Relaxed point defects in V2Te2O9 (Fdd2)

Each is one defect in a periodic cell, named by the atoms that it adds and removes. Nearby atoms may have rearranged, and its site needn't be the most stable one. Unless it was free, the lattice is the bulk crystal's, which may come from another functional.

Mo in place of one V atom (MoO72Te16V15, charge +1), loosely relaxed in r2SCAN:
104
Lattice="6.8204 0 7.1912 10.2306 0 -3.5956 3.4102 14.123 0" pbc="T T T"
O 11.685 10.118 -3.096
O 11.223 12.807 -2.802
O 10.246 0.001 -2.714
O 13.614 11.401 -2.15
Te 8.965 1.305 -2.129
O 10.245 2.695 -2.132
O 10.104 5.501 -2.034
V 11.588 11.566 -1.82
V 12.286 2.5 -1.746
O 7.094 3.034 -1.323
O 9.977 11.075 -1.297
O 7.567 5.707 -1.091
O 5.168 7.078 -1.002
O 9.52 8.387 -1.006
O 11.945 7.052 -0.864
O 4.978 1.565 -0.359
O 5.174 4.354 -0.402
Te 3.931 5.754 -0.404
O 11.909 9.785 -0.356
O 11.778 1.528 -0.273
O 11.944 4.355 -0.297
Te 6.397 8.437 -0.349
Te 13.199 8.429 -0.331
O 5.095 9.78 -0.344
O 12.089 12.548 -0.311
O 5.26 12.558 -0.308
Te 10.692 5.741 -0.238
V 7.198 4.495 -0.079
V 13.975 4.515 -0.001
V 3.062 9.617 -0.019
V 9.882 9.627 -0.025
O 1.956 3.981 0.547
O 8.802 4.021 0.48
O 8.269 10.109 0.502
O 15.085 10.114 0.496
O 2.446 1.304 0.833
O 9.245 1.336 0.751
O 7.803 12.798 0.783
O 14.623 12.798 0.791
O 10.241 14.12 0.823
O 17.048 14.107 0.902
Te 5.588 1.338 1.399
O 6.859 2.718 1.407
O 6.693 5.518 1.414
O 10.198 11.413 1.44
O 17.018 11.391 1.44
Te 11.483 12.774 1.447
Te 12.361 1.286 1.499
O 13.638 2.671 1.49
O 13.502 5.524 1.498
O 3.54 8.616 1.488
O 10.392 8.648 1.489
Te 4.671 12.761 1.461
V 8.874 2.56 1.748
V 15.611 2.51 1.757
V 8.17 11.567 1.773
V 14.989 11.558 1.772
O 10.483 3.035 2.292
O 6.564 11.069 2.298
O 13.377 11.074 2.3
O 3.636 3.042 2.36
O 10.958 5.711 2.525
O 4.142 5.716 2.586
O 8.548 7.074 2.612
O 6.101 8.383 2.582
O 12.928 8.376 2.605
O 15.365 7.064 2.718
O 8.554 4.359 3.208
Te 7.288 5.742 3.175
Te 9.783 8.424 3.245
O 8.494 9.78 3.243
O 15.31 9.801 3.231
O 15.216 1.549 3.292
O 8.372 1.562 3.256
O 15.313 4.398 3.32
Te 14.032 5.796 3.272
Te 16.604 8.454 3.261
O 15.503 12.547 3.278
O 8.659 12.555 3.283
V 10.584 4.495 3.541
Mo 17.365 4.499 3.603
V 6.464 9.621 3.57
V 13.282 9.634 3.575
O 5.33 3.988 4.148
O 12.194 4.025 4.078
O 11.679 10.113 4.108
O 12.669 1.347 4.324
O 10.256 -0.001 4.407
O 5.802 1.307 4.364
O 11.213 12.806 4.388
Te 9.012 1.325 5
O 10.269 2.717 5.002
O 10.096 5.503 5.048
O 13.612 11.418 5.035
Te 14.904 12.77 5.039
O 6.952 8.63 5.082
O 13.819 8.671 5.086
Te 8.076 12.748 5.055
V 12.302 2.565 5.334
V 11.584 11.574 5.377
O 7.005 3.062 5.917
O 9.983 11.07 5.903
O 7.544 5.787 6.179
O 9.521 8.382 6.181

Mo in place of one V atom (MoO72Te16V15, charge -1), loosely relaxed in r2SCAN:
104
Lattice="6.8204 0 7.1912 10.2306 0 -3.5956 3.4102 14.123 0" pbc="T T T"
O 11.675 10.126 -3.088
O 11.205 12.812 -2.794
O 10.243 0.003 -2.736
Te 8.97 1.321 -2.137
O 10.257 2.704 -2.143
O 13.613 11.414 -2.144
O 10.071 5.488 -2.019
V 12.305 2.519 -1.776
V 11.587 11.563 -1.826
O 7.1 3.042 -1.312
O 9.967 11.068 -1.287
O 7.553 5.727 -1.07
O 5.144 7.072 -0.978
O 9.5 8.381 -0.998
O 11.93 7.054 -0.898
O 5.169 4.349 -0.367
Te 3.91 5.737 -0.362
O 11.773 1.535 -0.293
O 4.986 1.57 -0.333
O 11.955 4.351 -0.306
Te 10.689 5.725 -0.254
Te 6.388 8.423 -0.344
Te 13.193 8.411 -0.34
O 5.093 9.774 -0.338
O 11.907 9.775 -0.349
O 12.085 12.549 -0.303
O 5.267 12.554 -0.302
V 7.192 4.492 -0.075
V 13.975 4.529 -0.006
V 3.061 9.628 -0.03
V 9.88 9.63 -0.03
O 8.814 4.02 0.48
O 8.262 10.117 0.516
O 15.079 10.126 0.505
O 1.979 3.99 0.55
O 6.832 0.005 0.848
O 2.459 1.302 0.816
O 9.275 1.329 0.78
O 7.797 12.804 0.789
O 14.606 12.811 0.799
O 17.032 14.109 0.891
Te 5.585 1.354 1.427
O 6.869 2.723 1.421
O 6.691 5.512 1.443
Te 12.344 1.301 1.477
O 13.632 2.67 1.469
O 13.486 5.52 1.511
O 3.543 8.622 1.489
O 10.385 8.643 1.496
O 10.201 11.419 1.454
O 17.02 11.405 1.451
Te 4.67 12.777 1.457
Te 11.489 12.78 1.455
V 15.595 2.501 1.724
V 8.886 2.577 1.748
V 8.171 11.564 1.77
V 14.99 11.556 1.763
O 3.659 3.053 2.342
O 10.507 3.076 2.295
O 6.558 11.067 2.308
O 13.369 11.069 2.308
O 4.15 5.755 2.603
O 10.975 5.772 2.604
O 8.528 7.072 2.636
O 6.087 8.38 2.592
O 12.915 8.375 2.607
O 15.349 7.07 2.719
O 8.561 4.366 3.22
Te 7.271 5.729 3.206
O 15.309 9.797 3.25
O 8.387 1.577 3.272
O 15.196 1.56 3.308
O 15.307 4.408 3.315
Te 14.02 5.792 3.28
Te 9.784 8.41 3.252
Te 16.6 8.443 3.269
O 8.496 9.771 3.256
O 8.66 12.556 3.292
O 15.496 12.551 3.286
V 10.586 4.506 3.555
Mo 17.363 4.492 3.573
V 6.468 9.624 3.567
V 13.285 9.638 3.568
O 5.341 3.972 4.111
O 12.208 4.021 4.098
O 11.672 10.12 4.115
O 12.669 1.325 4.347
O 5.834 1.276 4.368
O 11.207 12.811 4.388
O 13.653 14.12 4.435
Te 8.998 1.336 5.02
O 10.274 2.711 5.024
O 13.614 11.419 5.047
Te 14.907 12.774 5.046
O 10.076 5.477 5.098
O 6.948 8.633 5.095
O 13.806 8.658 5.092
Te 8.073 12.771 5.056
V 12.3 2.564 5.334
V 11.587 11.571 5.368
O 7.017 3.112 5.894
O 9.976 11.072 5.911
O 7.568 5.835 6.22
O 9.504 8.39 6.177

Mo in place of one V atom (MoO72Te16V15, atomic moments summing to 0.9 μB), loosely relaxed in r2SCAN:
104
Lattice="6.8204 0 7.1912 10.2306 0 -3.5956 3.4102 14.123 0" pbc="T T T"
O 11.691 10.111 -3.084
O 11.219 12.79 -2.804
O 13.66 14.112 -2.755
Te 8.985 1.324 -2.157
O 10.283 2.714 -2.164
O 10.09 5.482 -2.089
O 13.618 11.408 -2.14
V 12.296 2.516 -1.765
V 11.59 11.56 -1.813
O 7.073 3.046 -1.306
O 9.981 11.068 -1.283
O 7.558 5.717 -1.052
O 5.157 7.078 -0.975
O 9.512 8.388 -1.006
O 11.924 7.062 -0.922
O 5.161 4.36 -0.373
Te 3.91 5.752 -0.38
O 11.76 1.541 -0.293
O 4.973 1.578 -0.318
O 11.96 4.355 -0.335
Te 10.676 5.718 -0.322
Te 6.396 8.424 -0.339
Te 13.185 8.399 -0.343
O 5.103 9.775 -0.331
O 11.91 9.772 -0.346
O 5.272 12.551 -0.307
O 12.078 12.551 -0.303
V 7.185 4.492 -0.056
V 13.993 4.542 -0.028
V 3.069 9.622 -0.016
V 9.881 9.621 -0.018
O 2.019 4.007 0.533
O 8.794 4.002 0.485
O 8.273 10.105 0.515
O 15.093 10.109 0.514
O 2.45 1.299 0.826
O 9.242 1.316 0.794
O 7.801 12.788 0.782
O 14.615 12.782 0.785
O 10.224 14.121 0.862
O 17.011 14.112 0.88
Te 5.573 1.353 1.446
O 6.857 2.718 1.429
O 13.595 2.686 1.449
O 6.691 5.502 1.448
Te 12.331 1.309 1.49
O 13.505 5.528 1.487
O 3.55 8.621 1.49
O 10.382 8.633 1.494
O 10.2 11.412 1.452
O 17.023 11.412 1.452
Te 4.669 12.777 1.454
Te 11.478 12.782 1.456
V 15.579 2.477 1.668
V 8.875 2.561 1.763
V 8.173 11.565 1.781
V 14.995 11.557 1.778
O 3.654 3.04 2.334
O 10.486 3.049 2.296
O 6.57 11.066 2.311
O 13.386 11.068 2.314
O 10.959 5.73 2.557
O 4.132 5.766 2.565
O 8.526 7.062 2.645
O 6.103 8.389 2.589
O 12.928 8.381 2.603
O 15.361 7.068 2.693
O 8.56 4.353 3.226
Te 7.271 5.712 3.212
O 15.321 9.791 3.247
O 15.18 1.537 3.314
O 8.385 1.57 3.272
O 15.34 4.383 3.26
Te 14.063 5.766 3.262
Te 9.774 8.399 3.251
Te 16.605 8.431 3.261
O 8.5 9.77 3.254
O 8.656 12.559 3.283
O 15.49 12.561 3.284
Mo 17.424 4.451 3.5
V 10.586 4.501 3.551
V 6.471 9.621 3.579
V 13.289 9.628 3.58
O 5.35 4.023 4.052
O 12.19 4.017 4.093
O 11.688 10.108 4.122
O 5.839 1.245 4.309
O 10.227 -0.001 4.449
O 12.634 1.335 4.368
O 11.214 12.795 4.384
Te 8.982 1.343 5.025
O 10.252 2.721 5.032
O 13.617 11.417 5.045
Te 8.063 12.793 5.043
Te 14.895 12.784 5.045
O 10.104 5.504 5.065
O 6.963 8.633 5.09
O 13.816 8.659 5.094
V 12.278 2.564 5.364
V 11.589 11.57 5.38
O 7.082 3.121 5.86
O 9.99 11.074 5.917
O 7.594 5.826 6.162
O 9.527 8.394 6.177

Mo in place of one V atom (MoO72Te16V15, charge +1), relaxed in HSE06:
104
Lattice="6.8204 0 7.1912 10.2306 0 -3.5956 3.4102 14.123 0" pbc="T T T"
O 11.676 10.118 -3.11
O 11.208 12.781 -2.799
O 10.247 0 -2.672
O 13.585 11.4 -2.154
Te 8.992 1.327 -2.139
O 10.275 2.699 -2.136
O 10.141 5.484 -2.046
V 11.561 11.56 -1.829
V 12.309 2.503 -1.743
O 7.103 3.042 -1.327
O 9.97 11.068 -1.311
O 7.586 5.69 -1.075
O 5.172 7.079 -0.963
O 9.505 8.407 -1
O 11.947 7.054 -0.832
O 5.008 1.586 -0.354
O 5.207 4.361 -0.394
Te 3.955 5.735 -0.409
Te 6.375 8.461 -0.362
O 11.879 9.78 -0.359
O 11.81 1.538 -0.271
O 11.977 4.359 -0.303
Te 10.716 5.722 -0.256
Te 13.176 8.45 -0.348
O 5.064 9.776 -0.345
O 5.228 12.544 -0.314
O 12.058 12.533 -0.319
V 7.226 4.497 -0.076
V 13.998 4.514 -0.006
V 3.037 9.618 -0.026
V 9.855 9.629 -0.032
O 1.962 3.98 0.533
O 8.812 4.017 0.473
O 8.261 10.113 0.488
O 15.075 10.115 0.482
O 2.458 1.327 0.846
O 9.259 1.358 0.77
O 7.786 12.775 0.789
O 14.61 12.775 0.793
O 6.83 0 0.861
O 17.05 14.103 0.948
Te 5.613 1.363 1.392
O 6.89 2.72 1.415
O 6.728 5.508 1.418
O 10.166 11.415 1.437
O 16.987 11.386 1.437
Te 4.649 12.736 1.445
Te 11.458 12.752 1.43
Te 12.383 1.3 1.494
O 13.664 2.664 1.498
O 13.536 5.513 1.495
O 3.511 8.626 1.483
O 10.36 8.662 1.483
V 15.624 2.514 1.753
V 8.902 2.566 1.751
V 8.143 11.562 1.765
V 14.962 11.553 1.763
O 10.494 3.044 2.288
O 6.553 11.062 2.284
O 13.368 11.069 2.286
O 3.643 3.044 2.35
O 10.974 5.694 2.544
O 4.158 5.693 2.592
O 6.085 8.403 2.587
O 12.912 8.401 2.609
O 8.548 7.072 2.655
O 15.366 7.067 2.755
O 8.587 4.365 3.217
Te 7.313 5.721 3.17
Te 9.761 8.446 3.232
Te 16.582 8.473 3.242
O 8.463 9.775 3.24
O 15.283 9.799 3.227
O 8.401 1.583 3.262
O 15.247 1.565 3.291
O 15.349 4.406 3.322
Te 14.06 5.775 3.261
O 8.626 12.541 3.278
O 15.471 12.533 3.27
V 10.614 4.495 3.543
Mo 17.392 4.485 3.593
V 6.437 9.621 3.561
V 13.258 9.637 3.567
O 5.333 3.983 4.141
O 12.206 4.022 4.072
O 11.671 10.117 4.094
O 12.681 1.368 4.344
O 10.256 0 4.445
O 5.808 1.331 4.375
O 11.195 12.784 4.396
Te 9.036 1.349 4.995
O 10.298 2.718 5.014
O 13.58 11.422 5.031
Te 8.053 12.719 5.04
Te 14.881 12.748 5.022
O 10.13 5.493 5.052
O 6.922 8.639 5.074
O 13.788 8.685 5.081
V 12.327 2.571 5.335
V 11.556 11.569 5.369
O 7.01 3.071 5.912
O 9.973 11.063 5.89
O 7.561 5.754 6.184
O 9.506 8.404 6.187

Mo in place of one V atom (MoO72Te16V15, atomic moments summing to 0.9 μB), loosely relaxed in HSE06:
104
Lattice="6.8204 0 7.1912 10.2306 0 -3.5956 3.4102 14.123 0" pbc="T T T"
O 11.682 10.113 -3.093
O 11.205 12.768 -2.795
O 13.665 14.114 -2.709
Te 9.017 1.349 -2.168
O 10.317 2.719 -2.177
O 10.118 5.458 -2.097
O 13.589 11.408 -2.14
V 12.322 2.522 -1.768
V 11.564 11.557 -1.819
O 7.083 3.049 -1.309
O 9.974 11.063 -1.296
O 7.574 5.695 -1.041
O 9.496 8.408 -0.999
O 5.16 7.076 -0.938
O 11.918 7.061 -0.894
O 5.19 4.364 -0.366
Te 3.931 5.732 -0.383
Te 6.374 8.445 -0.354
Te 13.16 8.415 -0.36
O 5.009 1.594 -0.312
O 11.783 1.551 -0.304
O 11.985 4.356 -0.343
Te 10.697 5.695 -0.338
O 5.073 9.772 -0.333
O 11.881 9.766 -0.348
O 5.242 12.535 -0.312
O 12.046 12.538 -0.308
V 7.213 4.491 -0.055
V 14.023 4.539 -0.044
V 3.042 9.625 -0.021
V 9.855 9.622 -0.025
O 2.026 4.013 0.524
O 8.8 3.999 0.483
O 8.265 10.109 0.501
O 15.086 10.113 0.504
O 2.463 1.329 0.835
O 9.263 1.338 0.813
O 7.785 12.764 0.787
O 14.598 12.763 0.79
O 6.816 -0.001 0.906
O 17.001 14.114 0.918
Te 5.597 1.371 1.445
O 6.886 2.716 1.446
O 13.617 2.685 1.447
O 6.724 5.491 1.449
O 16.993 11.419 1.449
Te 4.649 12.75 1.441
Te 11.454 12.759 1.444
Te 12.345 1.333 1.469
O 13.543 5.517 1.473
O 3.523 8.634 1.486
O 10.351 8.646 1.486
O 10.169 11.412 1.452
V 15.585 2.481 1.667
V 8.9 2.563 1.769
V 8.146 11.561 1.773
V 14.969 11.557 1.77
O 3.665 3.043 2.324
O 10.496 3.054 2.295
O 6.56 11.061 2.298
O 13.381 11.064 2.303
O 4.134 5.742 2.555
O 10.977 5.708 2.573
O 6.088 8.411 2.597
O 12.916 8.405 2.61
O 8.527 7.064 2.682
O 15.364 7.068 2.728
O 8.588 4.359 3.236
Te 7.294 5.697 3.206
Te 14.091 5.741 3.236
Te 9.753 8.422 3.235
Te 16.587 8.451 3.246
O 15.297 9.789 3.245
O 15.219 1.545 3.314
O 8.415 1.585 3.279
O 15.379 4.385 3.252
O 8.47 9.769 3.25
O 8.621 12.548 3.277
O 15.457 12.552 3.277
Mo 17.451 4.437 3.496
V 10.616 4.502 3.558
V 6.445 9.625 3.573
V 13.268 9.631 3.575
O 5.36 4.038 4.044
O 12.198 4.012 4.089
O 11.682 10.11 4.109
O 5.824 1.265 4.314
O 12.646 1.352 4.381
O 11.199 12.768 4.39
O 10.226 0.001 4.494
Te 9.002 1.366 5.026
O 10.282 2.718 5.048
O 13.589 11.419 5.043
Te 8.037 12.78 5.029
Te 14.872 12.764 5.031
O 10.134 5.495 5.068
O 6.938 8.65 5.086
O 13.788 8.671 5.09
V 12.308 2.562 5.366
V 11.563 11.563 5.373
O 7.105 3.116 5.875
O 9.981 11.068 5.907
O 7.599 5.789 6.168
O 9.513 8.416 6.186

N in place of one O atom (NO71Te16V16, charge +1), loosely relaxed in r2SCAN:
104
Lattice="6.8204 0 7.1912 10.2306 0 -3.5956 3.4102 14.123 0" pbc="T T T"
O 11.777 10.109 -3.043
N 13.076 13.693 -2.663
O 12.028 12.87 -2.568
O 10.195 2.634 -2.171
Te 8.763 1.449 -2.122
O 10.038 5.452 -2.087
O 13.833 11.199 -1.978
V 12.225 2.492 -1.824
V 11.808 11.344 -1.622
O 7.017 3.111 -1.295
O 10.134 11.21 -1.296
O 9.521 8.532 -1.107
O 7.486 5.806 -0.982
O 5.061 7.065 -0.982
O 11.875 7.064 -0.894
O 5.1 4.373 -0.358
Te 3.805 5.726 -0.389
Te 6.363 8.35 -0.397
Te 13.231 8.316 -0.428
O 5.108 9.743 -0.36
O 11.982 9.775 -0.39
O 11.738 1.541 -0.296
O 4.916 1.59 -0.296
O 11.915 4.311 -0.349
Te 10.637 5.674 -0.326
O 5.287 12.547 -0.216
V 13.954 4.453 -0.065
V 3.118 9.594 -0.089
O 12.278 12.417 -0.113
V 7.118 4.552 -0.017
V 9.867 9.676 -0.016
O 1.898 3.961 0.524
O 8.738 4.049 0.48
O 8.267 10.188 0.46
O 15.113 10.181 0.569
O 9.21 1.373 0.69
O 13.688 0.026 0.779
O 2.261 1.221 0.79
O 7.834 12.852 0.822
O 10.276 14.102 0.766
O 14.738 12.881 0.916
Te 5.6 1.299 1.421
Te 12.413 1.322 1.433
O 6.833 2.71 1.413
O 13.655 2.726 1.393
O 13.489 5.492 1.434
O 3.509 8.463 1.379
O 10.309 8.616 1.416
O 10.211 11.394 1.445
O 6.633 5.503 1.51
O 17.09 11.44 1.469
Te 11.488 12.775 1.524
Te 4.667 12.725 1.552
V 8.853 2.575 1.717
V 15.684 2.567 1.746
V 8.185 11.595 1.783
V 15.073 11.605 1.859
O 3.599 2.978 2.28
O 10.46 3.049 2.261
O 6.574 11.148 2.333
O 13.448 11.182 2.394
O 4.052 5.685 2.521
O 10.944 5.723 2.542
O 12.89 8.508 2.503
O 15.305 7.078 2.617
O 6.036 8.458 2.574
O 8.496 7.067 2.672
O 8.367 1.543 3.214
O 15.132 1.595 3.241
O 8.533 4.338 3.213
O 15.351 4.362 3.22
Te 14.062 5.721 3.201
Te 9.754 8.415 3.213
Te 16.575 8.391 3.223
O 8.482 9.784 3.206
Te 7.258 5.705 3.269
O 15.33 9.786 3.257
O 8.758 12.564 3.289
O 15.659 12.539 3.406
V 10.565 4.49 3.53
V 17.373 4.506 3.571
V 6.451 9.661 3.583
V 13.28 9.673 3.563
O 5.345 3.997 4.046
O 12.161 3.992 4.077
O 11.696 10.182 4.124
O 10.245 0.011 4.358
O 5.854 1.322 4.379
O 12.68 1.307 4.453
O 11.248 12.872 4.498
Te 8.958 1.324 4.974
O 10.236 2.699 5.002
O 10.053 5.481 5.036
O 13.762 8.607 5.034
Te 8.113 12.83 5.024
O 6.952 8.64 5.062
O 13.64 11.455 5.097
Te 14.889 12.853 5.083
V 12.236 2.571 5.377
V 11.631 11.606 5.439
O 7.048 3.072 5.883
O 9.509 8.447 6.041
O 10.016 11.11 5.962
O 7.544 5.76 6.218

N in place of one O atom (NO71Te16V16, charge +3, atomic moments summing to 1.5 μB), loosely relaxed in r2SCAN:
104
Lattice="6.8204 0 7.1912 10.2306 0 -3.5956 3.4102 14.123 0" pbc="T T T"
O 11.821 9.994 -2.942
O 12.019 12.825 -2.814
N 12.984 13.572 -2.763
O 10.13 2.818 -2.094
O 10.052 5.59 -2.119
Te 8.652 1.694 -1.974
V 12.16 2.617 -1.875
O 13.847 11.028 -1.892
O 7.163 3.053 -1.457
V 11.837 10.994 -1.358
O 10.115 11.083 -1.294
O 5.113 7.021 -1.092
O 7.532 5.787 -1.048
O 9.492 8.403 -0.986
O 11.922 7.078 -0.864
O 5.204 4.312 -0.467
Te 3.895 5.682 -0.455
Te 13.693 7.691 -0.544
O 5.014 1.588 -0.362
O 11.828 1.571 -0.385
O 11.908 4.348 -0.358
Te 6.389 8.304 -0.417
Te 10.636 5.729 -0.334
O 5.113 9.681 -0.344
O 11.942 9.737 -0.248
O 12.186 12.447 -0.214
V 7.169 4.553 -0.063
V 3.146 9.507 -0.062
O 5.308 12.421 -0.124
V 13.962 4.405 -0.024
V 9.841 9.625 0.014
O 8.78 4.034 0.419
O 1.872 4.087 0.514
O 8.244 10.182 0.487
O 15.101 10.199 0.605
O 2.249 1.439 0.663
O 9.264 1.388 0.665
O 6.87 0.008 0.772
O 13.677 0.071 0.841
O 7.827 12.85 0.807
O 14.683 12.895 0.915
O 3.607 8.214 1.284
Te 5.632 1.348 1.387
Te 12.374 1.378 1.39
O 6.878 2.742 1.357
O 13.638 2.798 1.363
O 6.674 5.523 1.433
O 13.46 5.517 1.417
O 10.302 8.681 1.514
O 17.196 8.713 1.534
O 10.186 11.442 1.472
O 17.036 11.473 1.455
Te 11.502 12.797 1.496
V 8.889 2.585 1.7
Te 4.868 12.408 1.689
V 8.212 11.603 1.761
V 15.674 2.595 1.851
V 15.024 11.64 1.892
O 3.599 3.14 2.246
O 10.493 3.083 2.225
O 6.44 11.156 2.242
O 13.398 11.185 2.39
O 10.948 5.777 2.53
O 4.1 5.873 2.623
O 15.283 7.129 2.569
O 12.885 8.474 2.552
O 8.478 7.11 2.676
O 5.918 8.358 2.73
O 8.564 4.355 3.149
O 8.397 1.549 3.182
O 15.333 4.451 3.209
Te 7.282 5.718 3.208
Te 14.03 5.8 3.194
O 8.366 9.831 3.18
Te 16.533 8.421 3.272
Te 9.69 8.488 3.271
O 15.299 9.823 3.266
O 8.653 12.578 3.267
O 15.095 1.707 3.363
O 15.611 12.565 3.408
V 10.574 4.528 3.487
V 17.347 4.638 3.552
V 13.263 9.667 3.57
V 6.398 9.639 3.652
O 12.18 4.016 4.04
O 5.323 4.005 4.057
O 11.673 10.167 4.153
O 12.619 1.334 4.341
O 10.222 -0.001 4.433
O 5.847 1.343 4.498
O 11.209 12.846 4.578
Te 8.943 1.331 4.961
O 10.254 2.696 4.98
O 10.046 5.457 5.016
O 13.808 8.619 5.042
Te 8.082 12.831 5.032
O 13.621 11.433 5.113
Te 14.876 12.814 5.118
V 12.192 2.578 5.285
V 11.61 11.554 5.478
O 7.028 3.146 5.92
O 9.506 8.395 6.047
O 10.008 11.04 6.028
O 7.521 5.859 6.162

N in place of one O atom (NO71Te16V16, atomic moments summing to 0.7 μB), loosely relaxed in r2SCAN:
104
Lattice="6.8204 0 7.1912 10.2306 0 -3.5956 3.4102 14.123 0" pbc="T T T"
O 11.73 10.147 -3.062
N 13.634 14.113 -2.952
O 11.353 12.873 -2.767
Te 8.91 1.315 -2.172
O 10.2 2.689 -2.13
O 10.062 5.487 -2.106
O 13.68 11.422 -2.119
V 12.224 2.516 -1.808
V 11.66 11.595 -1.791
O 7.022 3.057 -1.261
O 10.05 11.122 -1.279
O 9.541 8.438 -1.051
O 7.514 5.738 -1.014
O 5.101 7.056 -0.943
O 11.935 7.057 -0.945
Te 3.835 5.725 -0.356
Te 10.67 5.721 -0.351
Te 6.376 8.378 -0.364
Te 13.202 8.388 -0.356
O 5.112 9.757 -0.356
O 11.745 1.548 -0.288
O 4.925 1.564 -0.282
O 11.929 4.334 -0.349
O 5.107 4.353 -0.34
O 11.95 9.78 -0.345
O 5.372 12.505 -0.315
O 12.15 12.55 -0.267
V 7.146 4.507 -0.022
V 13.961 4.471 -0.046
V 3.087 9.629 -0.021
V 9.919 9.643 -0.032
O 1.911 3.972 0.526
O 8.754 4.024 0.511
O 8.318 10.134 0.501
O 15.128 10.108 0.523
O 13.649 0.004 0.849
O 2.292 1.245 0.801
O 9.229 1.343 0.766
O 7.84 12.805 0.824
O 14.672 12.796 0.798
O 10.25 14.119 0.841
O 6.831 2.709 1.448
O 13.635 2.721 1.417
O 13.499 5.508 1.448
Te 4.727 12.806 1.428
Te 5.576 1.319 1.458
Te 12.385 1.329 1.46
O 6.654 5.496 1.492
O 3.574 8.623 1.482
O 10.389 8.615 1.46
O 10.247 11.413 1.465
O 17.06 11.411 1.459
Te 11.509 12.796 1.477
V 8.861 2.568 1.762
V 15.666 2.552 1.771
V 8.215 11.559 1.793
V 15.033 11.559 1.781
O 3.6 2.996 2.293
O 10.469 3.046 2.304
O 6.619 11.058 2.33
O 13.419 11.09 2.315
O 4.096 5.68 2.532
O 10.957 5.726 2.579
O 8.535 7.051 2.639
O 15.35 7.068 2.645
O 6.118 8.38 2.586
O 12.937 8.41 2.558
O 8.54 4.345 3.239
O 15.351 4.367 3.228
Te 7.273 5.724 3.243
Te 14.078 5.736 3.217
Te 9.804 8.381 3.228
Te 16.611 8.396 3.247
O 8.537 9.755 3.246
O 15.342 9.773 3.249
O 8.365 1.555 3.265
O 15.095 1.616 3.271
O 8.713 12.548 3.306
O 15.547 12.554 3.299
V 10.57 4.495 3.567
V 17.375 4.492 3.573
V 6.497 9.611 3.573
V 13.307 9.628 3.567
O 5.338 3.985 4.077
O 12.162 3.998 4.116
O 11.704 10.111 4.106
O 5.825 1.311 4.393
O 12.628 1.315 4.417
O 11.247 12.797 4.395
O 13.641 14.111 4.421
Te 8.962 1.316 5.022
O 10.227 2.698 5.046
O 13.649 11.393 5.019
Te 14.9 12.787 5.041
O 10.067 5.492 5.07
O 6.99 8.624 5.085
O 13.792 8.607 5.065
Te 8.092 12.797 5.055
V 12.246 2.554 5.393
V 11.622 11.562 5.381
O 7.036 3.036 5.915
O 10.016 11.095 5.93
O 7.542 5.72 6.185
O 9.514 8.412 6.173

N in place of one O atom (NO71Te16V16, charge +2, atomic moments summing to 0.7 μB), loosely relaxed in r2SCAN:
104
Lattice="6.8204 0 7.1912 10.2306 0 -3.5956 3.4102 14.123 0" pbc="T T T"
O 11.646 10.11 -3.031
O 13.627 14.119 -2.777
O 11.049 12.842 -2.672
Te 9.021 1.383 -2.194
O 10.287 2.76 -2.246
O 10.154 5.549 -2.223
O 13.553 11.435 -2.155
V 12.309 2.584 -1.936
V 11.533 11.553 -1.766
O 7.032 2.984 -1.331
O 9.973 11.011 -1.204
O 7.588 5.633 -1.116
O 5.163 7.019 -0.974
O 12.034 7.031 -0.977
O 9.603 8.26 -0.804
O 12.023 4.32 -0.48
Te 10.754 5.703 -0.451
O 11.796 1.559 -0.441
O 5.162 4.284 -0.409
Te 3.887 5.683 -0.378
O 4.941 1.548 -0.336
Te 6.361 8.371 -0.315
Te 13.212 8.376 -0.256
O 5.089 9.744 -0.324
O 11.932 9.75 -0.31
O 5.243 12.515 -0.268
O 12.083 12.495 -0.258
V 14.041 4.473 -0.127
V 7.209 4.482 -0.042
V 9.96 9.601 0.047
V 3.037 9.598 0.085
O 1.989 4.042 0.384
O 8.781 3.918 0.457
O 2.408 1.36 0.647
O 15.099 10.117 0.599
O 8.37 9.971 0.71
O 14.618 12.756 0.693
O 17.042 14.117 0.742
O 9.245 1.235 0.775
O 7.834 12.691 0.785
O 10.193 14.09 0.824
Te 12.392 1.351 1.321
O 13.686 2.709 1.347
Te 5.546 1.322 1.443
O 6.835 2.682 1.406
O 6.771 5.55 1.402
O 13.545 5.504 1.365
O 10.241 11.381 1.519
O 17.022 11.449 1.497
Te 4.623 12.78 1.479
Te 11.469 12.798 1.486
O 17.179 8.649 1.608
O 3.58 8.68 1.56
V 8.851 2.471 1.748
V 15.704 2.54 1.717
N 10.705 8.647 1.718
O 11.897 8.184 1.815
V 8.204 11.512 1.822
V 15.053 11.618 1.756
O 3.705 3.02 2.188
O 10.441 2.985 2.296
O 6.598 11.031 2.388
O 13.472 11.138 2.445
O 10.954 5.605 2.519
O 4.219 5.682 2.468
O 8.587 7.067 2.744
O 15.141 7.21 2.708
O 6.131 8.364 2.689
O 15.405 4.378 3.15
O 8.531 4.347 3.229
Te 7.256 5.727 3.215
Te 14.064 5.673 3.159
O 15.498 12.837 3.164
O 8.357 1.529 3.269
O 15.179 1.597 3.256
Te 16.544 8.394 3.341
O 8.707 12.535 3.315
O 8.519 9.755 3.415
O 15.36 9.861 3.353
V 10.498 4.433 3.528
V 17.424 4.532 3.468
Te 9.739 8.364 3.577
V 6.477 9.621 3.654
O 5.407 3.963 4.016
O 12.149 3.854 4.079
O 11.814 10.09 4.147
V 13.541 10.189 4.065
O 12.594 1.13 4.424
O 5.837 1.271 4.368
O 11.206 12.76 4.426
O 13.592 14.092 4.568
Te 15.338 13.444 4.901
O 10.155 5.483 5.034
Te 8.068 12.834 5.037
Te 8.904 1.347 5.064
O 10.2 2.7 5.058
O 13.846 8.671 5.116
O 13.69 11.426 5.161
V 12.259 2.596 5.385
V 11.526 11.551 5.456
O 7.084 3.036 5.834
O 9.942 11.034 5.926
O 7.524 5.744 6.03
O 9.492 8.342 6.304
